Relaxed structures from a DFT study of interstitial F in amorphous In-Ga oxide (In:Ga = 2:1)

They can include metastable forms and reference structures, such as a clean host or a free molecule. Learned potentials proposed many of the starting structures, and made any amorphous part.

A periodic cell (FGa24In48O108, charge -1), relaxed in r2SCAN:
181
Lattice="13.2038 0 0 0 13.2038 0 0 0 13.2038" pbc="T T T"
In 2.193 1.543 0.105
O 10.948 2.991 0.113
In 4.053 5.532 0.074
In 7.184 9.106 0.14
O 0.11 5.657 0.168
O 8.285 7.434 0.162
In 7.564 5.432 0.339
In 5.329 2.423 0.418
O 8.795 0.654 0.498
O 10.129 5.609 0.615
Ga 4.654 10.883 0.585
O 2.866 10.403 0.734
O 5.694 4.387 0.815
In 10.238 7.651 0.83
In 12.44 10.175 0.938
Ga 12.284 1.852 0.984
O 8.325 3.599 1.111
In 10.323 12.521 1.068
O 12.156 8.173 1.208
Ga 1.895 11.944 1.233
O 3.358 2.75 1.346
Ga 2.837 8.644 1.288
O 6.145 0.924 1.629
F 0.684 0.964 1.745
In 0.049 6.56 1.985
O 2.884 0.041 2.112
O 6.624 6.469 2.062
In 10.102 4.169 2.184
O 3.747 5.393 2.152
O 7.313 9.282 2.293
O 0.612 11.142 2.256
O 11.061 10.903 2.382
O 5.15 11.134 2.351
O 11.431 0.512 2.465
O 1.444 8.132 2.461
In 8.032 1.064 2.641
O 11.934 2.968 2.576
O 4.106 8.399 2.622
O 8.677 12.301 2.567
Ga 2.768 3.785 2.767
Ga 5.564 5.139 2.791
O 11.697 5.578 2.948
O 9.638 8.169 2.855
Ga 7.916 7.387 3.007
In 9.096 10.323 2.961
In 4.825 13.058 2.972
O 1.43 5.286 3.191
O 9.373 2.413 3.494
O 8.871 5.681 3.468
O 1.538 2.651 3.616
In 3.006 6.864 3.589
In 12.398 12.155 3.593
Ga 2.057 0.899 3.673
O 6.699 3.968 3.667
In 5.568 9.523 3.696
Ga 11.033 1.67 3.888
O 4.03 3.375 4.139
In 13.114 4 4.065
O 6.399 0.607 4.237
In 0.861 9.326 4.158
O 4.734 5.95 4.429
In 10.658 6.527 4.527
O 3.576 0.271 4.639
O 7.04 8.018 4.589
O 0.825 13.177 4.7
In 5.808 2.506 4.864
Ga 8.07 4.587 4.884
O 12.355 7.965 4.881
O 12.595 10.549 4.887
O 11.228 0.042 5.044
O 2.476 10.318 5.04
O 9.689 10.4 4.969
O 6.676 10.917 5.014
O 1.976 7.703 5.219
O 12.019 2.542 5.287
O 12.239 5.301 5.516
Ga 11.248 9.359 5.545
O 4.78 8.574 5.63
Ga 5.716 6.945 5.673
Ga 6.875 12.639 5.66
O 9.633 5.033 5.813
O 8.472 0.317 5.945
O 7.564 3.019 5.939
In 3.599 4.431 5.885
In 7.968 9.443 5.93
O 9.811 7.949 6.01
O 1.591 4.654 6.131
O 7.132 5.776 6.15
In 2.471 12.175 6.09
In 0.472 6.604 6.198
In 12.745 0.747 6.406
Ga 3.141 9.064 6.368
In 10.019 12.147 6.372
O 4.899 2.904 6.798
In 11.139 3.926 6.814
O 4.691 5.84 7.025
Ga 8.366 1.832 7.154
O 11.219 10.236 7.2
O 5.973 13.122 7.239
O 8.474 11.043 7.334
O 3.08 0.524 7.438
In 8.886 6.55 7.424
O 3.3 10.644 7.435
O 0.744 12.367 7.434
O 0.686 1.983 7.63
O 10.122 2.263 7.558
Ga 4.702 1.217 7.684
Ga 1.126 3.762 7.774
In 6.24 4.488 7.794
O 2.629 7.962 7.829
O 7.692 8.426 7.773
O 11.325 12.963 7.885
O 13.129 7.274 8.042
O 12.706 4.441 8.149
O 10.17 5.092 8.368
In 9.695 9.57 8.502
O 7.491 3.037 8.573
In 12.546 11.263 8.581
O 8.306 0.551 8.7
O 2.625 4.357 8.668
In 3.702 6.328 8.801
In 7.2 11.928 8.83
In 1.569 0.513 8.934
O 7.511 5.786 8.932
O 10.106 7.643 9.145
Ga 1.221 8.09 9.118
O 5.717 10.419 9.079
Ga 3.888 10.692 9.133
In 10.339 1.095 9.306
In 11.87 6.004 9.318
Ga 6.775 8.853 9.386
O 4.896 1.711 9.494
O 0.625 9.79 9.575
O 5.086 4.844 9.721
O 5.272 7.657 9.658
In 8.874 4.405 9.872
O 8.23 10.294 9.904
O 11.1 10.367 9.933
O 3.082 12.322 9.907
In 7.096 1.703 10.114
O 1.796 2.082 10.345
In 3.57 3.359 10.333
O 2.436 7.12 10.309
O 0.151 12.438 10.329
O 12.075 1.643 10.448
Ga 6.389 6.146 10.569
O 9.173 2.482 10.65
O 13.015 7.246 10.659
O 3.27 9.889 10.683
O 6.524 12.882 10.656
O 7.591 7.798 10.774
O 12.963 4.527 10.907
Ga 9.393 7.371 10.885
O 10.228 12.881 10.893
Ga 0.203 2.743 11.045
O 10.31 5.705 10.992
In 4.469 0.123 11.056
In 12.252 9.095 11.125
In 1.627 11.136 11.226
Ga 11.993 0.016 11.412
In 9.578 10.909 11.406
O 7.55 4.918 11.502
In 4.107 8.18 11.475
In 1.252 6.006 11.688
O 2.829 4.608 11.898
O 10.351 8.53 11.974
O 3.951 1.874 12.074
O 5.401 6.619 12.147
O 6.856 1.845 12.218
O 0.426 9.929 12.442
In 11.573 4.838 12.521
In 8.975 2.477 12.713
O 1.907 12.691 12.752
O 0.426 2.511 12.893
O 5.232 9.401 12.904
O 7.999 10.999 12.87
O 10.968 11.022 12.913
O 5.005 12.434 12.919
In 7.073 12.905 12.868
O 2.835 7.405 13.126
O 11.958 0.281 13.193

A periodic cell (FGa24In48O108, charge -1), relaxed in HSE06:
181
Lattice="13.2038 0 0 0 13.2038 0 0 0 13.2038" pbc="T T T"
In 2.183 1.552 0.104
O 10.947 3.001 0.064
In 4.05 5.55 0.08
O 0.122 5.681 0.14
O 8.282 7.457 0.174
In 7.193 9.135 0.177
In 7.522 5.469 0.309
In 5.316 2.427 0.423
O 8.772 0.657 0.494
O 10.206 5.641 0.62
Ga 4.658 10.896 0.597
O 5.684 4.39 0.808
In 10.245 7.668 0.815
O 2.874 10.411 0.759
Ga 12.271 1.863 0.95
In 12.422 10.185 0.93
O 8.349 3.681 1.06
In 10.315 12.534 1.079
O 12.157 8.189 1.218
Ga 1.891 11.954 1.229
O 3.342 2.756 1.337
Ga 2.843 8.655 1.317
F 0.675 1.01 1.717
O 6.11 0.965 1.676
In 0.044 6.558 1.96
O 2.864 0.045 2.129
O 6.639 6.47 2.071
In 10.094 4.197 2.164
O 3.756 5.392 2.156
O 0.581 11.175 2.212
O 7.314 9.306 2.312
O 11.051 10.911 2.381
O 5.137 11.146 2.369
O 11.446 0.496 2.464
O 11.897 2.974 2.541
O 1.44 8.119 2.478
In 8.003 1.015 2.647
O 8.671 12.281 2.552
O 4.094 8.408 2.662
Ga 2.768 3.772 2.773
Ga 5.567 5.149 2.79
O 9.629 8.18 2.826
O 11.719 5.581 2.959
Ga 7.929 7.388 3.015
In 9.113 10.317 2.972
In 4.801 13.062 2.987
O 1.428 5.257 3.164
O 9.353 2.371 3.432
O 8.895 5.684 3.484
O 1.54 2.638 3.635
In 2.999 6.847 3.586
In 12.392 12.133 3.594
Ga 2.039 0.881 3.695
O 6.7 3.997 3.683
In 5.578 9.526 3.7
Ga 11.01 1.652 3.864
In 13.095 3.976 4.021
O 4.042 3.362 4.14
In 0.847 9.258 4.21
O 6.369 0.602 4.263
O 4.723 5.948 4.436
In 10.682 6.5 4.549
O 3.542 0.215 4.647
O 7.041 8.02 4.591
O 0.799 13.161 4.706
O 12.568 10.498 4.842
In 5.835 2.521 4.861
Ga 8.073 4.607 4.901
O 12.349 7.932 4.936
O 11.219 0.02 5.04
O 9.671 10.386 4.981
O 6.661 10.912 5.042
O 2.418 10.283 5.105
O 1.974 7.651 5.222
O 11.99 2.524 5.256
O 12.266 5.252 5.507
O 4.787 8.571 5.64
Ga 11.231 9.34 5.559
Ga 5.713 6.941 5.671
Ga 6.857 12.636 5.681
O 9.645 5.037 5.826
O 7.588 3.017 5.922
In 3.624 4.429 5.873
In 7.957 9.447 5.939
O 8.457 0.307 5.965
O 9.808 7.935 6.002
In 2.468 12.155 6.115
O 1.636 4.65 6.162
O 7.132 5.78 6.158
In 0.485 6.553 6.203
In 12.738 0.742 6.391
Ga 3.161 9.064 6.395
In 10.012 12.146 6.371
O 4.914 2.899 6.789
In 11.141 3.913 6.813
O 4.693 5.828 7.032
Ga 8.364 1.835 7.158
O 11.22 10.237 7.202
O 8.48 11.043 7.342
O 5.974 13.124 7.262
O 3.091 0.511 7.449
In 8.897 6.556 7.431
O 0.742 12.367 7.441
O 3.337 10.647 7.452
O 0.695 1.971 7.603
O 10.114 2.27 7.571
Ga 4.705 1.223 7.694
Ga 1.137 3.75 7.778
In 6.237 4.498 7.809
O 2.647 7.963 7.84
O 7.701 8.435 7.772
O 11.322 12.963 7.871
O 13.165 7.226 8.041
O 12.706 4.416 8.14
O 10.179 5.094 8.37
In 9.702 9.58 8.506
O 7.476 3.034 8.565
In 12.544 11.269 8.583
O 8.302 0.558 8.712
O 2.605 4.372 8.709
In 3.707 6.329 8.809
In 7.212 11.931 8.839
In 1.575 0.515 8.92
O 7.522 5.779 8.922
O 10.114 7.652 9.124
Ga 1.23 8.084 9.114
O 5.736 10.426 9.108
Ga 3.907 10.701 9.155
In 10.331 1.091 9.3
In 11.886 5.985 9.306
Ga 6.788 8.855 9.386
O 4.889 1.729 9.502
O 0.624 9.782 9.559
O 5.085 4.856 9.717
O 5.278 7.664 9.673
In 8.879 4.411 9.869
O 8.253 10.305 9.902
O 11.113 10.36 9.934
O 3.098 12.328 9.923
In 7.091 1.716 10.114
O 1.791 2.088 10.314
In 3.564 3.369 10.336
O 2.445 7.127 10.315
O 0.159 12.442 10.324
O 12.069 1.642 10.424
Ga 6.392 6.161 10.562
O 13.02 7.237 10.641
O 6.513 12.903 10.646
O 9.149 2.491 10.655
O 7.613 7.791 10.749
O 3.27 9.895 10.695
O 12.969 4.524 10.898
Ga 9.414 7.372 10.861
O 10.244 12.868 10.868
Ga 0.199 2.738 11.018
O 10.319 5.703 10.976
In 4.468 0.14 11.068
In 12.266 9.081 11.104
In 1.627 11.145 11.222
Ga 11.995 0.027 11.396
In 9.592 10.911 11.402
O 7.554 4.944 11.487
In 4.117 8.193 11.492
In 1.257 5.989 11.657
O 2.846 4.627 11.899
O 10.375 8.514 11.96
O 3.94 1.879 12.08
O 5.403 6.622 12.149
O 6.843 1.844 12.22
O 0.388 9.971 12.419
In 11.585 4.848 12.505
In 8.966 2.485 12.718
O 7.984 11.002 12.833
O 1.926 12.698 12.751
In 7.082 12.904 12.825
O 0.423 2.5 12.857
O 5.247 9.413 12.926
O 5.029 12.438 12.92
O 10.913 11.016 12.951
O 2.869 7.43 13.148
O 11.928 0.291 13.174
